Relaxed structures: Si/Si0.5Ge0.5 on Ge(001)

Each layer is strained to the substrate's lattice, and an alloy is one quasirandom cell.

A superlattice of the two layers (Ge22Si74), relaxed in r2SCAN:
96
Lattice="7.9903 0 0 0 7.9903 0 0 0 32.1352" pbc="T T T"
Si 3.995 0 0.631
Si 3.995 3.995 0.64
Si 0 0 0.668
Si 0 3.995 0.678
Si 2.004 0.005 1.966
Si 2.004 3.99 1.972
Si 5.986 4.001 1.972
Si 5.986 7.985 1.966
Si 2.002 1.996 3.291
Si 5.988 1.997 3.282
Si 2.002 5.994 3.282
Si 5.988 5.994 3.291
Si 3.997 1.997 4.608
Si 7.989 1.997 4.599
Si 0.002 5.993 4.599
Si 3.993 5.993 4.608
Si 0 0 5.918
Si 3.995 0 5.924
Si 0 3.995 5.918
Si 3.995 3.995 5.923
Si 1.997 0.001 7.237
Si 5.993 0 7.237
Si 1.997 3.995 7.239
Si 5.993 3.996 7.239
Si 1.997 1.996 8.556
Si 5.993 1.996 8.556
Si 1.997 5.994 8.556
Si 5.993 5.994 8.556
Si 0 1.996 9.873
Si 3.995 1.996 9.874
Si 0 5.995 9.873
Si 3.996 5.995 9.874
Si 0 0 11.194
Si 3.995 0 11.197
Si 0 3.995 11.184
Si 3.995 3.995 11.187
Si 5.995 0.002 12.515
Si 1.995 3.997 12.5
Si 5.995 3.994 12.5
Si 1.996 7.989 12.515
Si 1.995 2.005 13.821
Si 5.995 2.005 13.829
Si 1.995 5.985 13.829
Si 5.995 5.986 13.821
Si 0.005 2.022 15.145
Si 3.99 2.022 15.133
Si 4 5.969 15.133
Si 7.985 5.969 15.145
Ge 0 0 16.499
Ge 3.995 0 16.482
Si 0 3.995 16.483
Si 3.995 3.995 16.467
Si 2.005 4.019 17.792
Si 5.985 3.972 17.792
Si 5.985 0.023 17.853
Si 2.006 7.968 17.853
Ge 2.023 2.014 19.164
Si 5.967 2.014 19.154
Si 2.023 5.977 19.154
Ge 5.967 5.976 19.164
Si 4.026 2.029 20.521
Ge 7.957 2.029 20.535
Ge 0.033 5.961 20.535
Si 3.964 5.961 20.521
Ge 0 0 21.925
Ge 3.995 0 21.858
Si 0 3.995 21.919
Si 3.995 3.995 21.857
Ge 2.017 0.031 23.314
Ge 2.015 3.963 23.251
Ge 5.976 4.028 23.251
Ge 5.973 7.959 23.314
Si 2.03 2.016 24.675
Ge 5.961 2.017 24.675
Ge 2.029 5.973 24.675
Si 5.96 5.974 24.675
Ge 0.032 2.031 26.038
Si 3.966 2.031 26.036
Si 4.024 5.959 26.036
Ge 7.958 5.959 26.038
Ge 0 0 27.432
Ge 3.995 0 27.371
Si 0 3.995 27.437
Si 3.995 3.995 27.382
Si 2.013 4.027 28.724
Si 5.977 3.964 28.724
Si 5.974 0.03 28.761
Si 2.016 7.96 28.761
Ge 2.03 2.005 30.074
Si 5.96 2.004 30.084
Si 2.031 5.986 30.084
Ge 5.96 5.985 30.074
Ge 7.965 2.002 31.447
Ge 0.025 5.988 31.447
Si 4.018 2.003 31.454
Si 3.972 5.988 31.454
